Relaxed surfaces of OsIr2 (I4/mmm)

Miller indices refer to the conventional cell with roughly a = 2.7 Å, c = 11.5 Å. A slab's termination, or an adsorbate's site, needn't be the most stable one. Unless it was free, the lattice is the bulk crystal's, which may come from another functional.

A (103) slab (14 Ir and 7 Os atoms), relaxed in r2SCAN+rVV10:
21
Lattice="2.7054 0 0 -1.3527 7.0388 0 0 0 27.6916" pbc="T T F"
Ir 0 1.608 7.259
Os 1.353 3.914 7.305
Ir 0 6.249 7.256
Os 1.353 2.366 9.394
Ir 0 4.676 9.404
Ir 0.001 0.051 9.462
Os 1.353 0.788 11.646
Ir 0 3.098 11.592
Ir 1.353 5.524 11.655
Ir 0 1.56 13.828
Os 0 6.279 13.846
Ir 1.353 3.959 13.864
Os 0 4.731 16.046
Ir 1.352 7.034 16.037
Ir 1.352 2.421 16.099
Ir 1.352 5.468 18.23
Ir 1.352 0.843 18.288
Os -0.001 3.153 18.298
Os 0 1.605 20.387
Ir 1.353 3.911 20.432
Ir 0 6.309 20.436

A (001) slab (6 Ir and 3 Os atoms), relaxed in r2SCAN+rVV10:
9
Lattice="2.7054 0 0 0 2.7054 0 0 0 29.6322" pbc="T T F"
Ir 0 0 7.268
Os 1.353 1.353 9.052
Ir 0 0 10.944
Ir 1.353 1.353 12.943
Os 0 0 14.816
Ir 1.353 1.353 16.689
Ir 0 0 18.689
Os 1.353 1.353 20.58
Ir 0 0 22.364

A (102) slab (20 Ir and 10 Os atoms), relaxed in r2SCAN+rVV10:
30
Lattice="2.7054 0 0 0 12.7115 0 0 0 26.2481" pbc="T T F"
Ir 0 6.8 7.304
Os 1.353 4.61 7.743
Ir 0 2.36 8.086
Ir 1.353 0.012 8.473
Os 0 10.462 8.923
Ir 1.353 8.202 9.139
Ir 0 5.732 9.679
Os 1.353 3.45 10.078
Ir 0 1.194 10.521
Ir 1.353 11.531 10.867
Os 0 9.239 11.236
Ir 1.353 6.992 11.692
Ir 0 4.579 12.089
Os 1.353 2.309 12.533
Ir 0 0.054 12.961
Ir 1.353 10.376 13.287
Os 0 8.121 13.716
Ir 1.353 5.852 14.159
Ir 0 3.439 14.557
Os 1.353 1.192 15.012
Ir 0 11.611 15.381
Ir 1.353 9.237 15.728
Os 0 6.98 16.17
Ir 1.353 4.698 16.569
Ir 0 2.228 17.109
Os 1.353 12.68 17.325
Ir 0 10.419 17.775
Ir 1.353 8.07 18.162
Os 0 5.82 18.505
Ir 1.353 3.631 18.944

A (105) slab (18 Ir and 9 Os atoms), relaxed in r2SCAN+rVV10:
27
Lattice="2.7054 0 0 -1.3527 8.8781 0 0 0 29.5044" pbc="T T F"
Ir 0 2.643 7.266
Os 1.353 4.761 7.855
Ir 0.001 7.001 8.368
Ir 0 0.431 8.926
Os 1.353 2.669 9.476
Ir 0 4.952 10.079
Ir 1.353 7.271 10.696
Os 1.353 0.64 11.231
Ir 0.001 2.877 11.785
Ir 1.353 5.2 12.453
Os 0.001 7.449 12.998
Ir 0 0.817 13.541
Ir 1.353 3.143 14.198
Os 0 5.39 14.752
Ir 1.352 7.637 15.306
Ir 1.352 1.086 15.963
Os -0.001 3.332 16.506
Ir 1.352 5.581 17.052
Ir -0.001 7.904 17.719
Os 0 1.262 18.273
Ir 1.352 3.51 18.809
Ir 0 5.828 19.425
Os 1.352 8.112 20.029
Ir 1.352 1.471 20.578
Ir -0.001 3.779 21.136
Os 1.352 6.02 21.65
Ir 0 8.138 22.238

A (103) slab (8 Ir and 4 Os atoms), relaxed in RPBE:
12
Lattice="2.7414 0 0 -1.3707 7.1318 0 0 0 21.1532" pbc="T T F"
Ir 0 1.621 7.258
Os 1.371 3.961 7.308
Ir -0.001 6.328 7.268
Os 1.37 2.396 9.417
Ir 0.001 4.729 9.435
Ir 0 0.061 9.514
Ir 0 3.138 11.639
Os 1.371 0.803 11.736
Ir 1.37 5.601 11.718
Os 0 6.37 13.845
Ir 0 1.578 13.895
Ir 1.372 4.003 13.885

A (103) slab with N added as an adsorbate (16 Ir, 1 N and 8 Os atoms), relaxed in RPBE with the first 12 atoms held:
25
Lattice="5.4828 0 0 -1.3707 7.1318 0 0 0 21.1532" pbc="T T F"
Ir 0 1.621 6.008
Ir 2.742 1.621 6.008
Ir -0.001 6.328 6.018
Ir 2.741 6.328 6.018
Os 1.371 3.961 6.058
Os 4.112 3.961 6.058
Os 1.37 2.396 8.167
Os 4.112 2.396 8.167
Ir 0.001 4.729 8.185
Ir 2.742 4.729 8.185
Ir 0 0.061 8.264
Ir 2.741 0.061 8.264
Ir -0.004 3.141 10.382
Ir 2.747 3.144 10.395
Ir 4.113 5.586 10.422
Os 1.353 0.774 10.491
Os 4.131 0.78 10.477
Ir 1.373 5.607 10.515
Ir 2.742 1.581 12.647
Ir -0.005 1.653 12.627
Ir 1.374 3.943 12.608
Ir 4.108 3.941 12.699
Os 0.055 6.4 12.663
Os 2.679 6.403 12.665
N 4.106 5.638 13.759

A (103) slab with N added as an adsorbate (16 Ir, 1 N and 8 Os atoms), relaxed in RPBE with the first 12 atoms held:
25
Lattice="5.4828 0 0 -1.3707 7.1318 0 0 0 21.1532" pbc="T T F"
Ir 0 1.621 6.008
Ir 2.742 1.621 6.008
Ir -0.001 6.328 6.018
Ir 2.741 6.328 6.018
Os 1.371 3.961 6.058
Os 4.112 3.961 6.058
Os 1.37 2.396 8.167
Os 4.112 2.396 8.167
Ir 0.001 4.729 8.185
Ir 2.742 4.729 8.185
Ir 0 0.061 8.264
Ir 2.741 0.061 8.264
Os 1.369 0.829 10.406
Ir 0.005 3.129 10.401
Ir 2.741 3.123 10.404
Os 4.118 0.803 10.509
Ir 1.365 5.619 10.459
Ir 4.121 5.62 10.464
Ir 4.109 3.993 12.641
Ir 1.378 4.058 12.632
Os 0 6.276 12.646
Os 2.744 6.314 12.575
Ir -0.036 1.624 12.703
Ir 2.776 1.621 12.699
N 1.368 0.702 13.776

A (103) slab with O added as an adsorbate (16 Ir, 1 O and 8 Os atoms), relaxed in RPBE with the first 12 atoms held:
25
Lattice="5.4828 0 0 -1.3707 7.1318 0 0 0 21.1532" pbc="T T F"
Ir 0 1.621 6.008
Ir 2.742 1.621 6.008
Ir -0.001 6.328 6.018
Ir 2.741 6.328 6.018
Os 1.371 3.961 6.058
Os 4.112 3.961 6.058
Os 1.37 2.396 8.167
Os 4.112 2.396 8.167
Ir 0.001 4.729 8.185
Ir 2.742 4.729 8.185
Ir 0 0.061 8.264
Ir 2.741 0.061 8.264
Ir 0 3.142 10.378
Ir 2.746 3.142 10.395
Ir 4.114 5.589 10.435
Os 1.351 0.775 10.488
Os 4.133 0.783 10.477
Ir 1.373 5.608 10.503
Ir -0.008 1.644 12.622
Ir 2.749 1.598 12.634
Ir 1.375 3.953 12.608
Ir 4.111 3.96 12.689
Os 0.08 6.405 12.659
Os 2.659 6.399 12.66
O 4.109 5.71 13.893

A (103) slab with O added as an adsorbate (16 Ir, 1 O and 8 Os atoms), relaxed in RPBE with the first 12 atoms held:
25
Lattice="5.4828 0 0 -1.3707 7.1318 0 0 0 21.1532" pbc="T T F"
Ir 0 1.621 6.008
Ir 2.742 1.621 6.008
Ir -0.001 6.328 6.018
Ir 2.741 6.328 6.018
Os 1.371 3.961 6.058
Os 4.112 3.961 6.058
Os 1.37 2.396 8.167
Os 4.112 2.396 8.167
Ir 0.001 4.729 8.185
Ir 2.742 4.729 8.185
Ir 0 0.061 8.264
Ir 2.741 0.061 8.264
Ir -0.002 3.12 10.414
Ir 2.744 3.136 10.393
Ir 1.37 5.596 10.438
Os 1.376 0.783 10.474
Os 4.107 0.781 10.48
Ir 4.115 5.599 10.465
Ir 2.735 1.643 12.633
Ir 1.365 4.033 12.61
Ir 4.117 3.967 12.613
Ir -0.004 1.602 12.672
Os 0.044 6.38 12.66
Os 2.697 6.366 12.661
O 4.116 7.045 13.995

A (103) slab with O added as an adsorbate (16 Ir, 1 O and 8 Os atoms), relaxed in RPBE with the first 12 atoms held:
25
Lattice="5.4828 0 0 -1.3707 7.1318 0 0 0 21.1532" pbc="T T F"
Ir 0 1.621 6.008
Ir 2.742 1.621 6.008
Ir -0.001 6.328 6.018
Ir 2.741 6.328 6.018
Os 1.371 3.961 6.058
Os 4.112 3.961 6.058
Os 1.37 2.396 8.167
Os 4.112 2.396 8.167
Ir 0.001 4.729 8.185
Ir 2.742 4.729 8.185
Ir 0 0.061 8.264
Ir 2.741 0.061 8.264
Os 1.369 0.803 10.429
Ir 2.741 3.15 10.381
Ir 0.003 3.158 10.386
Os 4.118 0.787 10.474
Ir 1.353 5.62 10.47
Ir 4.143 5.628 10.487
Ir -0.004 1.571 12.626
Ir 2.745 1.611 12.622
Ir 1.372 3.996 12.611
Ir 4.117 3.958 12.609
Os 2.733 6.387 12.586
Os -0.001 6.347 13.084
O -0.006 6.327 14.789
